Relaxed structures: Fdd2 Y3Ge5(010) on P-3m1 CaCd2P2(0001)

2 cells of Y3Ge5(010) on 5 of CaCd2P2(0001), with [101] along [1-100]; the film is strained by +3.9% and −3.1% in the plane and −0.2% along its normal. The learned potential PET-MAD placed the film on the substrate, for up to three pairs of terminations. DFT then relaxed up to 6 Å on each side of the interface, with the rest of the substrate held and the rest of the film rigid, and the same atoms of each slab alone.

The interface (20 Ca, 40 Cd, 30 Ge, 40 P and 18 Y atoms), relaxed in r2SCAN+rVV10:
148
Lattice="0 7.4086 0 -10.6934 -3.7043 0 0 0 53.76" pbc="T T F"
Cd -8.557 -2.467 7.154
Cd -6.419 1.237 7.154
Cd -2.141 1.237 7.154
Cd -4.28 4.941 7.154
Cd -0.003 4.941 7.154
P -6.42 -1.233 7.693
P -8.559 2.472 7.693
P -4.281 2.471 7.693
P -0.004 2.471 7.693
P -2.143 6.176 7.693
Ca -8.554 0.002 9.476
Ca -4.277 0.002 9.476
Ca 0 0.002 9.476
Ca -6.416 3.706 9.476
Ca -2.138 3.706 9.476
P -8.555 -2.469 11.135
P -6.416 1.235 11.135
P -2.139 1.235 11.135
P -4.277 4.939 11.135
P 0 4.94 11.135
Cd -6.416 -1.235 11.971
Cd -8.555 2.469 11.971
Cd -4.277 2.47 11.971
Cd 0 2.47 11.971
Cd -2.139 6.174 11.971
Cd -8.555 -2.469 13.903
Cd -6.416 1.235 13.903
Cd -2.139 1.235 13.903
Cd -4.277 4.939 13.903
Cd 0 4.939 13.903
P -6.416 -1.235 14.762
P -8.555 2.469 14.762
P -4.277 2.47 14.762
P 0 2.47 14.762
P -2.139 6.174 14.762
Ca -8.555 0 16.442
Ca -4.277 0 16.442
Ca 0 0 16.442
Ca -6.416 3.704 16.442
Ca -2.139 3.704 16.442
P -8.555 -2.469 18.123
P -6.416 1.235 18.123
P -2.139 1.235 18.123
P -4.277 4.939 18.123
P 0 4.939 18.123
Cd -6.416 -1.235 18.982
Cd -8.555 2.469 18.982
Cd -4.277 2.47 18.982
Cd 0 2.47 18.982
Cd -2.139 6.174 18.982
Cd -8.555 -2.469 20.914
Cd -6.416 1.235 20.914
Cd -2.139 1.235 20.914
Cd -4.277 4.939 20.914
Cd 0 4.939 20.914
P -6.416 -1.235 21.773
P -8.555 2.469 21.773
P -4.277 2.47 21.773
P 0 2.47 21.773
P -2.139 6.174 21.773
Ca -8.555 0 23.453
Ca -4.277 0 23.453
Ca 0 0 23.453
Ca -6.416 3.704 23.453
Ca -2.139 3.704 23.453
P -8.555 -2.469 25.134
P -6.416 1.235 25.134
P -2.139 1.235 25.134
P -4.277 4.939 25.134
P 0 4.939 25.134
Cd -6.416 -1.235 25.993
Cd -8.555 2.469 25.993
Cd -4.277 2.47 25.993
Cd 0 2.47 25.993
Cd -2.139 6.174 25.993
Cd -8.555 -2.469 27.924
Cd -6.416 1.235 27.924
Cd -2.139 1.235 27.924
Cd -4.277 4.939 27.924
Cd 0 4.939 27.924
P -0.016 2.471 28.739
P -2.145 6.171 28.74
P -6.392 -1.214 28.825
P -8.536 2.467 28.765
P -4.301 2.454 28.817
Ca -8.636 -0.009 30.376
Ca -0.008 0.022 30.373
Ca -4.093 -0.046 30.491
Ca -2.278 3.717 30.508
Ca -6.432 3.762 30.498
P -0.132 4.956 31.766
P -8.495 -2.484 31.983
P -2.192 1.311 32.264
P -4.42 5.012 32.281
Cd -10.586 -1.102 32.719
Cd -6.538 -1.064 33.031
Cd -9.113 2.516 33.05
Cd -4.418 2.214 33.295
Cd -1.675 6.379 33.35
P -6.804 1.417 33.481
Ge -3.511 4.453 34.451
Y -7.228 3.905 35.011
Ge -9.51 -1.551 35.072
Y -1.788 1.997 35.148
Ge -10.216 3.386 35.387
Ge -4.223 0.565 36.149
Ge -5.034 5.58 36.201
Y -7.314 0.205 36.259
Ge -10.406 0.186 36.549
Y -1.934 5.833 36.458
Ge -7.8 2.828 37.669
Y -10.052 -2.607 37.92
Ge -2.409 1 37.905
Y -4.713 2.988 37.859
Ge -7.037 -2.162 38.13
Ge -1.711 3.424 38.152
Y -4.587 -0.731 39.227
Ge -6.866 1.078 39.218
Y -9.841 1.153 39.288
Ge -1.564 6.476 39.27
Ge -9.13 -1.438 40.438
Ge -3.784 4.119 40.438
Y -1.887 1.954 40.733
Y -7.234 3.807 40.733
Ge -5.045 1.901 40.783
Ge -10.392 3.753 40.783
Ge -10.373 0.06 42.102
Y -7.22 0.118 42.12
Ge -5.027 5.616 42.102
Y -1.873 5.675 42.12
Ge -3.775 0.416 42.463
Ge -9.121 2.268 42.463
Y -9.921 -2.55 43.576
Ge -1.616 2.858 43.561
Y -4.574 3.006 43.576
Ge -6.963 4.71 43.561
Ge -1.662 -0.341 44.736
Ge -7.009 1.511 44.736
Y -4.687 -0.764 45.014
Y -10.034 1.088 45.014
Ge -7.659 -0.863 45.192
Ge -2.312 4.694 45.192
Y -1.951 2.026 46.349
Y -7.298 3.878 46.349
Ge -4.991 1.785 46.463
Ge -10.338 3.637 46.463
Ge -9.666 -1.44 46.63
Ge -4.319 4.116 46.63

The strained slab of Fdd2 Y3Ge5(010) alone (30 Ge and 18 Y atoms), relaxed in r2SCAN+rVV10:
48
Lattice="0 7.4086 0 -10.6934 -3.7043 0 0 0 25.6" pbc="T T F"
Ge -10.228 3.659 7.018
Ge -4.256 3.726 6.987
Ge -9.433 -1.441 7.053
Y -7.227 4.108 7.206
Y -1.761 2.129 7.293
Ge -4.264 0.672 8.078
Ge -5.032 -1.736 8.318
Y -2.029 5.845 8.274
Y -7.356 0.175 8.516
Ge -10.444 0.286 8.5
Ge -7.869 2.859 9.739
Y -10.07 -2.534 9.937
Ge -2.419 1.061 9.917
Y -4.739 3.002 9.893
Ge -6.989 -2.172 10.151
Ge -1.715 3.522 10.187
Ge -1.614 6.475 11.18
Y -4.592 -0.658 11.269
Ge -6.924 1.117 11.28
Y -9.886 1.214 11.328
Ge -9.157 -1.382 12.464
Ge -3.81 4.174 12.464
Ge -10.418 -3.6 12.809
Ge -5.071 1.957 12.809
Y -1.913 2.01 12.758
Y -7.26 3.862 12.758
Ge -5.053 -1.737 14.127
Ge -10.4 0.115 14.127
Y -7.246 0.174 14.146
Y -1.899 5.73 14.146
Ge -3.801 0.471 14.489
Ge -9.148 2.323 14.489
Y -9.947 -2.494 15.601
Ge -1.642 2.914 15.587
Y -4.6 3.062 15.601
Ge -6.989 4.766 15.587
Ge -1.689 -0.285 16.761
Ge -7.035 1.567 16.761
Y -4.713 -0.708 17.039
Y -10.06 1.144 17.039
Ge -7.685 -0.807 17.217
Ge -2.338 4.749 17.217
Y -1.977 2.082 18.374
Y -7.324 3.934 18.374
Ge -5.017 1.84 18.488
Ge -10.364 3.692 18.488
Ge -9.692 -1.385 18.655
Ge -4.345 4.171 18.655

The interface (20 Ca, 40 Cd, 30 Ge, 40 P and 18 Y atoms), relaxed in r2SCAN+rVV10:
148
Lattice="0 7.4086 0 -10.6934 -3.7043 0 0 0 53.76" pbc="T T F"
Cd -8.557 -2.467 7.041
Cd -6.419 1.237 7.041
Cd -2.141 1.237 7.041
Cd -4.28 4.941 7.041
Cd -0.003 4.941 7.041
P -6.42 -1.233 7.58
P -8.559 2.472 7.58
P -4.281 2.471 7.58
P -0.004 2.471 7.58
P -2.143 6.176 7.58
Ca -8.554 0.002 9.364
Ca -4.277 0.002 9.364
Ca 0 0.002 9.364
Ca -6.416 3.706 9.364
Ca -2.138 3.706 9.364
P -8.555 -2.469 11.023
P -6.416 1.235 11.023
P -2.139 1.235 11.023
P -4.277 4.939 11.023
P 0 4.94 11.023
Cd -6.416 -1.235 11.859
Cd -8.555 2.469 11.859
Cd -4.277 2.47 11.859
Cd 0 2.47 11.859
Cd -2.139 6.174 11.859
Cd -8.555 -2.469 13.79
Cd -6.416 1.235 13.79
Cd -2.139 1.235 13.79
Cd -4.277 4.939 13.79
Cd 0 4.939 13.79
P -6.416 -1.235 14.65
P -8.555 2.469 14.65
P -4.277 2.47 14.65
P 0 2.47 14.65
P -2.139 6.174 14.65
Ca -8.555 0 16.33
Ca -4.277 0 16.33
Ca 0 0 16.33
Ca -6.416 3.704 16.33
Ca -2.139 3.704 16.33
P -8.555 -2.469 18.011
P -6.416 1.235 18.011
P -2.139 1.235 18.011
P -4.277 4.939 18.011
P 0 4.939 18.011
Cd -6.416 -1.235 18.87
Cd -8.555 2.469 18.87
Cd -4.277 2.47 18.87
Cd 0 2.47 18.87
Cd -2.139 6.174 18.87
Cd -8.555 -2.469 20.801
Cd -6.416 1.235 20.801
Cd -2.139 1.235 20.801
Cd -4.277 4.939 20.801
Cd 0 4.939 20.801
P -6.416 -1.235 21.661
P -8.555 2.469 21.661
P -4.277 2.47 21.661
P 0 2.47 21.661
P -2.139 6.174 21.661
Ca -8.555 0 23.341
Ca -4.277 0 23.341
Ca 0 0 23.341
Ca -6.416 3.704 23.341
Ca -2.139 3.704 23.341
P -8.555 -2.469 25.021
P -6.416 1.235 25.021
P -2.139 1.235 25.021
P -4.277 4.939 25.021
P 0 4.939 25.021
Cd -6.416 -1.235 25.881
Cd -8.555 2.469 25.881
Cd -4.277 2.47 25.881
Cd 0 2.47 25.881
Cd -2.139 6.174 25.881
Cd -8.555 -2.469 27.812
Cd -6.416 1.235 27.812
Cd -2.139 1.235 27.812
Cd -4.277 4.939 27.812
Cd 0 4.939 27.812
P -6.418 -1.234 28.649
P -8.55 2.475 28.637
P -4.284 2.47 28.647
P -10.692 -1.251 28.657
P -2.136 6.174 28.697
Ca -8.536 0.001 30.326
Ca -4.351 0.064 30.338
Ca -2.163 3.549 30.34
Ca -10.589 3.72 30.321
Ca -6.432 3.741 30.363
P -10.653 1.102 31.825
P -6.508 1.37 31.953
P -4.275 4.948 32.004
P -8.535 -2.437 32.243
Cd -2.042 6.049 32.264
P -2.313 1.174 32.367
Cd -6.37 -1.053 32.745
Cd -8.674 2.386 32.929
Cd -4.47 2.533 33.039
Cd -0.106 2.507 33.013
Ge -10.557 2.817 35.025
Y -8.213 -2.451 35.12
Y -2.888 -0.398 35.096
Ge -5.19 4.648 35.232
Ge -5.862 -0.371 35.306
Ge -0.403 1.493 35.506
Ge -8.512 2.274 36.461
Ge -3.106 4.191 36.453
Y -5.526 2.182 36.727
Y -0.179 4.078 36.727
Ge -7.901 -0.138 36.946
Ge -2.535 1.757 36.991
Ge -2.469 6.07 38.019
Y -5.417 -1.557 38.132
Y -0.027 0.291 38.137
Ge -7.747 4.086 38.07
Ge -10.041 -0.788 39.314
Ge -4.661 1.035 39.283
Y -8.091 1.316 39.552
Y -2.751 3.19 39.553
Ge -5.883 3.255 39.575
Ge -0.569 5.128 39.573
Ge -5.907 -0.453 40.926
Ge -0.56 1.399 40.926
Y -8.095 -2.36 40.972
Y -2.748 -0.507 40.972
Ge -9.997 2.885 41.268
Ge -4.65 4.737 41.268
Y -5.401 2.155 42.43
Y -0.054 4.007 42.43
Ge -7.816 0.541 42.456
Ge -2.469 2.394 42.456
Ge -7.891 3.578 43.511
Ge -2.544 5.43 43.511
Y -5.57 -1.496 43.803
Y -0.223 0.356 43.803
Ge -8.608 -1.381 43.886
Ge -3.261 0.471 43.886
Y -8.232 1.293 45.295
Y -2.885 3.146 45.295
Ge -5.879 3.232 45.275
Ge -0.532 5.084 45.275
Ge -10.495 -1.016 45.716
Ge -5.148 0.836 45.716
Y -8.052 -2.608 46.479
Y -2.705 -0.756 46.479
Ge -10.455 3.195 46.751
Ge -5.109 5.047 46.751

The strained slab of Fdd2 Y3Ge5(010) alone (30 Ge and 18 Y atoms), relaxed in r2SCAN+rVV10:
48
Lattice="0 7.4086 0 -10.6934 -3.7043 0 0 0 25.6" pbc="T T F"
Ge -10.517 2.881 6.946
Ge -5.17 4.734 6.946
Ge -5.849 -0.349 7.114
Ge -0.502 1.503 7.114
Y -8.129 -2.431 7.198
Y -2.782 -0.579 7.198
Ge -8.526 2.274 8.354
Ge -3.179 4.126 8.354
Y -5.528 2.196 8.554
Y -0.181 4.048 8.554
Ge -7.881 -0.088 8.858
Ge -2.534 1.764 8.858
Y -5.417 -1.563 9.974
Y -0.07 0.29 9.974
Ge -7.779 4.088 9.974
Ge -2.432 5.94 9.974
Ge -9.983 -0.823 11.133
Ge -4.636 1.029 11.133
Y -8.092 1.332 11.454
Ge -5.873 3.241 11.452
Y -2.745 3.184 11.454
Ge -0.527 5.093 11.452
Ge -5.903 -0.459 12.807
Ge -0.556 1.393 12.807
Y -8.091 -2.365 12.854
Y -2.744 -0.513 12.854
Ge -9.992 2.879 13.149
Ge -4.646 4.731 13.149
Ge -7.812 0.536 14.337
Y -5.397 2.149 14.311
Ge -2.465 2.388 14.337
Y -0.05 4.001 14.311
Ge -7.887 3.572 15.393
Ge -2.54 5.424 15.393
Y -5.566 -1.502 15.685
Y -0.219 0.35 15.685
Ge -8.604 -1.387 15.767
Ge -3.257 0.465 15.767
Y -8.228 1.288 17.177
Y -2.881 3.14 17.177
Ge -5.875 3.226 17.156
Ge -0.528 5.078 17.156
Ge -10.491 -1.022 17.597
Ge -5.144 0.83 17.597
Y -8.048 -2.614 18.36
Y -2.701 -0.762 18.36
Ge -10.451 3.189 18.633
Ge -5.104 5.041 18.633
